Relaxed crystal structures

LuPtGe (P-62m), relaxed in r2SCAN:
{"group": "P-62m", "cell": {"a": 6.772, "c": 4.105}, "sites": [["Lu", "3f", 0.4234, 0, 0], ["Pt", "3g", 0.7521, 0, 0.5], ["Ge", "1a", 0, 0, 0], ["Ge", "2d", "1/3", "2/3", 0.5]]}

LuPtGe (P-6m2), relaxed in r2SCAN:
{"group": "P-6m2", "cell": {"a": 4.338, "c": 6.894}, "sites": [["Lu", "1a", 0, 0, 0], ["Lu", "1b", 0, 0, 0.5], ["Pt", "2h", "1/3", "2/3", 0.2345], ["Ge", "2i", "2/3", "1/3", 0.2767]]}
